Relaxed structures: amorphous B58Na18Si18Zn6 oxide

A learned potential made each cell by melting and quenching, and DFT then relaxed it at 0 K.

A cell of the glass, with its volume free (B24Na8O58Si8Zn2), relaxed in r2SCAN+rVV10:
100
Lattice="10.7577 0 0 0 10.7577 0 0 0 10.7577" pbc="T T T"
B 9.401 9.315 0.213
O 2.202 1.864 0.331
Na 6.345 8.552 0.705
B 7.419 4.144 0.774
O 4.192 4.844 1.21
O 6.105 10.662 1.207
O 8.081 3.081 1.277
B 2.016 2.439 1.542
O 6.556 4.889 1.536
O 9.096 9.692 1.467
B 5.351 5.468 1.564
O 1.866 3.782 1.755
O 2.054 6.308 2.045
O 5.285 6.77 2.06
Na 10.217 4.052 2.177
Si 2.899 4.931 2.199
Si 5.741 0.659 2.529
O 8.982 1.353 2.576
O 1.908 1.621 2.637
B 7.927 2.419 2.593
O 4.163 1.111 2.705
B 2.898 0.667 2.794
O 6.58 2.004 2.817
O 1.077 8.292 2.841
Si 9.378 10.594 2.766
B 1.992 7.278 3.007
B 1.261 9.619 3.044
O 2.543 10.133 3.088
O 0.185 10.451 3.217
B 5.788 7.167 3.281
O 6.716 8.155 3.268
O 8.33 3.359 3.644
O 3.462 4.806 3.728
O 10.605 5.53 3.858
O 8.535 9.906 3.972
O 5.919 10.542 3.953
O 2.817 7.268 4.091
Si 7.011 9.415 4.272
O 5.343 6.599 4.444
B 9.878 6.305 4.509
Si 3.775 6.095 4.702
Na 0.726 0.918 5.116
O 9.122 7.121 5.128
Si 8.472 3.083 5.206
O 10.006 2.566 5.587
Na 4.982 1.473 5.68
O 7.112 8.989 5.825
O 7.442 1.965 5.88
O 2.054 8.955 6.027
O 8.272 4.44 6.056
Zn 9.015 8.81 6.098
O 3.604 5.803 6.229
Na 7.082 6.381 6.24
O 10.609 9.793 6.395
B 0.779 8.805 6.508
B 0.018 3.136 6.623
O 4.571 9.963 6.594
O 2.384 0.634 6.679
O 1.304 2.722 6.706
Si 3.034 9.921 6.927
O 0.463 7.637 7.227
B 7.524 1.931 7.315
Zn 6.32 10.035 7.299
B 2.289 1.895 7.395
O 3.591 2.586 7.401
O 10.219 4.045 7.471
B 8.719 4.196 7.456
B 4.07 5.952 7.599
O 5.273 6.857 7.653
O 6.996 0.881 7.981
O 8.13 2.956 7.971
O 4.503 4.682 8.124
O 9.029 8.014 8.082
O 8.36 5.392 8.182
B 10.293 7.526 8.229
B 3.722 3.608 8.31
O 2.963 6.544 8.399
O 2.711 9.328 8.442
B 5.548 7.731 8.631
O 6.716 8.498 8.568
Na 0.216 0.038 8.732
O 1.857 1.575 8.785
Na 0.977 4.917 9.056
Si 3.078 7.925 9.211
B 8.002 8.089 9.182
B 7.926 5.571 9.45
O 2.98 3.516 9.512
O 0.01 7.059 9.462
O 4.663 8.044 9.665
B 2.326 2.334 9.8
O 7.764 6.862 9.919
O 9.672 1.238 10.082
O 8.371 9.143 10.111
O 7.677 4.498 10.247
B 0.68 8.011 10.238
Na 7.415 0.916 10.317
B 10.077 2.412 10.321
O 2.02 7.927 10.451
O 10.609 3.529 10.571
O 10.752 9.117 10.659

A cell of the glass, with its volume free (B24Na8O58Si8Zn2), relaxed in r2SCAN+rVV10:
100
Lattice="10.7514 0 0 0 10.7514 0 0 0 10.7514" pbc="T T T"
B 0.674 5.715 0.131
O 2.854 8.007 0.148
O 0.596 7.193 0.242
O 7.671 10.117 0.31
B 4.086 7.506 0.466
B 1.544 8.115 0.503
O 7.049 7.835 0.683
O 4.678 1.849 0.824
O 9.844 3.439 0.798
O 1.022 9.348 0.945
O 3.351 4.142 1.141
B 7.413 9.05 1.148
Zn 9.72 1.487 1.211
Na 9.03 6.52 1.243
O 0.545 5.179 1.507
B 1.623 10.294 1.707
B 10.61 4.054 1.751
O 4.365 7.141 1.751
O 1.019 0.77 1.929
Si 4.09 2.9 1.967
Na 5.809 5.329 1.976
O 5.361 9.961 2.357
O 2.752 10.057 2.427
O 7.603 9.264 2.509
O 2.774 2.237 2.702
O 8.929 1.035 2.842
B 1.705 1.488 2.948
O 5.237 3.318 2.926
O 10.597 3.424 2.984
O 2.027 7.225 3.023
O 7.647 5.871 3.097
B 6.546 9.908 3.075
Si 3.668 7.027 3.251
Si 4.042 9.854 3.33
O 10.087 6.883 3.4
B 9.414 0.127 3.577
O 4.182 5.765 3.984
Si 0.844 6.728 3.981
O 4.047 8.42 4.042
O 1.226 1.296 4.208
Si 8.71 6.245 4.189
O 9.982 9.994 4.255
O 6.615 10.473 4.321
O 1.127 5.183 4.407
O 4.264 0.221 4.491
Si 10.657 4.105 4.458
Na 6.082 4.609 4.582
B 5.56 0.43 4.895
O 9.309 4.842 4.894
B 1.286 2.038 5.337
O 8.393 7.249 5.402
O 0.778 7.586 5.413
O 0.373 3.026 5.571
Na 3.273 4.7 5.638
Zn 9.642 8.68 5.571
O 5.776 1.325 5.88
O 8.138 1.147 6.188
B 6.993 1.899 6.211
O 2.275 1.906 6.278
O 6.957 3.226 6.497
B 1.393 7.236 6.649
O 1.977 10.314 6.697
O 5.286 4.928 6.867
O 2.027 6.127 6.935
B 2.485 0.806 7.038
O 9.138 9.506 7.22
B 5.931 3.845 7.262
Si 8.763 0.297 7.43
Na 7.592 7.463 7.456
O 1.184 8.228 7.63
B 1.606 9.496 7.738
O 10.082 1.123 7.917
Na 0.818 4.6 8.176
O 3.089 0.978 8.257
Na 3.883 6.225 8.306
O 5.73 3.217 8.497
O 7.596 0.37 8.589
O 1.699 9.976 9.04
B 10.071 1.755 9.17
O 10.109 3.126 9.165
O 6.647 8.696 9.169
B 2.638 0.203 9.297
B 5.121 3.897 9.507
O 3.75 4.015 9.545
O 7.206 6.404 9.555
Si 6.797 10.242 9.664
Na 10.26 9.461 9.78
O 5.388 0.18 10.017
B 7.151 5.086 9.975
O 8.166 4.23 10.065
O 10.288 5.331 10.078
B 6.449 7.555 10.1
O 10.053 0.928 10.235
B 9.606 4.069 10.164
O 4.991 7.334 10.205
O 1.935 5.246 10.258
O 5.872 4.636 10.39
O 3.111 0.406 10.545
B 2.986 4.467 10.629
B 4.431 0.837 10.737

A cell of the glass, with its volume free (B24Na8O58Si8Zn2), relaxed in r2SCAN+rVV10:
100
Lattice="11.018 0 0 0 11.018 0 0 0 11.018" pbc="T T T"
O 10.546 0.485 0.122
Na 4.266 0.81 0.077
B 6.405 3.658 0.184
Si 0.9 7.929 0.164
O 6.589 5.098 0.26
O 5.284 9.494 0.277
O 5.014 3.3 0.352
O 8.104 6.877 0.408
B 6.632 9.349 0.437
B 0.462 10.547 0.486
B 7.769 5.612 0.725
Na 8.392 0.68 1.039
O 2.278 7.639 0.969
O 7.251 2.93 1.135
O 10.73 7.462 1.192
O 8.62 4.852 1.49
O 1.213 10.651 1.629
B 8.314 3.541 1.729
O 7.137 9.592 1.665
B 2.348 6.569 1.852
O 3.532 6.026 2.109
B 11.006 6.704 2.28
Zn 4.534 3.125 2.395
O 4.855 1.214 2.471
O 1.19 6.115 2.472
Na 4.655 9.403 2.474
O 9.08 2.84 2.601
B 0.907 0.461 2.696
O 10.616 0.817 2.86
O 8.985 8.699 2.95
B 7.808 9.56 2.961
O 2.798 3.373 3.146
O 5.464 4.619 3.199
B 8.79 7.401 3.182
O 9.992 6.551 3.252
O 5.319 7.34 3.344
O 8.133 10.916 3.277
Si 4.543 5.895 3.385
O 1.88 0.906 3.522
O 7.646 6.796 3.485
B 5.493 0.907 3.601
Si 10.056 2.126 3.664
O 6.522 1.746 4.147
Si 1.918 2.477 4.076
O 0.329 2.97 4.089
B 6.559 7.533 4.078
O 6.879 9.004 4.068
O 5.257 10.733 4.269
Na 7.174 4.108 4.504
Si 7.778 0.78 4.589
B 10.118 5.719 4.594
O 3.623 5.894 4.751
O 9.089 1.691 4.911
O 0.374 5.927 5.043
O 9.106 5.128 5.098
B 6.189 9.957 5.091
O 6.367 7.093 5.474
O 2.37 2.34 5.653
O 7.241 10.776 5.726
B 3.473 6.357 6.006
B 5.405 7.845 6.102
O 5.468 9.205 6.092
Si 0.857 5.438 6.503
O 6.396 3.903 6.625
O 0.865 3.855 6.723
O 4.307 7.22 6.672
B 1.85 2.889 6.806
O 2.359 6.008 6.751
Na 7.68 5.735 6.92
B 5.974 2.826 7.112
Na 3.633 0.583 7.642
O 5.611 1.724 7.612
O 10.902 6.171 7.577
O 2.315 2.43 7.982
Na 6.441 10.608 8.077
Na 2.907 6.555 8.865
O 7.06 6.747 8.924
Si 10.568 6.422 9.125
O 9.478 7.598 9.301
O 4.371 10.259 9.252
B 1.933 2.683 9.382
O 1.107 3.902 9.522
B 7.184 2.006 9.678
O 4.141 4.857 9.7
O 7.55 0.825 9.762
O 6.839 3.239 9.803
O 10.068 5.037 9.822
O 4.428 7.863 9.767
O 1.183 1.5 9.85
B 10.835 3.885 9.912
Zn 5.446 6.234 9.865
O 0.902 6.988 9.86
Si 7.972 7.569 9.939
B 4.642 9.179 9.979
O 3.123 2.725 10.21
O 7.424 9.052 10.334
B 11.003 1.589 10.436
O 10.227 2.74 10.426
B 4.061 3.704 10.362
O 0.642 9.444 10.724

A cell of the glass, with its volume free (B24Na8O57Si7Zn3), relaxed in r2SCAN+rVV10:
99
Lattice="10.6337 0 0 0 10.6337 0 0 0 10.6337" pbc="T T T"
Na 5.756 6.6 0.115
O 6.304 1.587 0.16
Na 5.327 3.705 0.185
Zn 7.117 9.228 0.24
Na 8.932 6.41 0.284
B 2.155 6.8 0.27
O 1.045 10.205 0.36
O 8.926 2.329 0.484
B 0.7 8.786 0.461
O 0.841 2.965 0.631
Si 9.971 3.574 0.609
O 2.822 1.612 0.794
O 5.298 8.906 0.764
Si 7.726 1.398 1.037
Na 3.32 9.975 1.179
O 8.143 10.499 1.163
B 1.765 2.248 1.36
O 1.701 6.346 1.5
O 4.585 5.228 1.668
O 9.661 4.633 1.819
O 0.469 8.377 1.857
B 5.383 8.736 2.121
B 0.962 7.188 2.307
O 6.668 8.056 2.444
O 7.3 1.998 2.47
O 1.699 2.123 2.726
B 3.981 5.04 2.747
O 4.534 9.138 3.035
Na 9.279 9.576 3.025
B 7.041 3.157 3.113
B 9.352 4.117 3.151
O 9.815 2.755 3.259
O 7.908 4.142 3.423
O 5.717 3.27 3.562
O 0.737 6.847 3.614
B 6.869 7.316 3.55
Si 0.512 2.089 3.833
O 3.337 4.858 3.832
O 6.002 6.347 3.958
O 0.124 0.52 4.131
O 10.003 4.954 4.222
O 8.04 7.578 4.277
B 0.383 5.802 4.397
Na 4.24 10.328 4.832
B 5.526 3.154 4.893
O 1.025 2.789 5.175
Zn 2.496 3.998 5.274
B 0.499 10.428 5.254
B 8.378 6.891 5.42
O 10.282 9.304 5.36
O 5.399 1.903 5.459
Si 6.024 5.787 5.485
O 1.154 5.643 5.609
O 5.532 4.258 5.707
O 7.603 5.89 5.951
O 9.563 7.13 6.049
B 10.483 8.15 6.01
O 1.489 0.099 6.089
O 5.079 6.758 6.32
Na 9.521 4.224 6.411
B 1.557 6.564 6.569
O 1.067 7.84 6.6
B 5.84 1.7 6.766
O 4.502 9.351 6.78
O 2.889 3.117 6.949
O 6.896 0.873 6.955
Zn 1.307 1.809 7.04
Si 5.243 8.081 7.298
O 2.423 6.155 7.504
O 6.867 8.207 7.486
O 10.272 2.446 7.669
Na 2.512 9.529 7.72
O 5.31 2.363 7.82
Si 3.993 3.288 8.102
B 7.338 0.605 8.239
B 9.085 2.272 8.212
O 8.998 8.803 8.226
O 8.189 3.361 8.349
O 4.468 4.822 8.379
B 7.765 8.201 8.524
O 8.55 1.034 8.626
Si 3.565 6.136 8.647
O 4.502 7.454 8.668
O 0.302 10.035 8.741
B 9.997 9.085 9.119
O 6.469 10.575 9.116
O 2.002 0.928 9.213
O 3.461 2.83 9.541
B 8.249 4.228 9.458
B 1.099 0.021 9.701
O 7.485 7.74 9.755
O 4.289 0.594 9.851
B 5.62 0.733 9.933
O 9.637 4.443 9.896
B 3.145 1.523 10.025
O 7.249 4.805 10.083
O 2.896 5.969 10.113
O 10.131 8.446 10.316
O 1.855 8.059 10.502
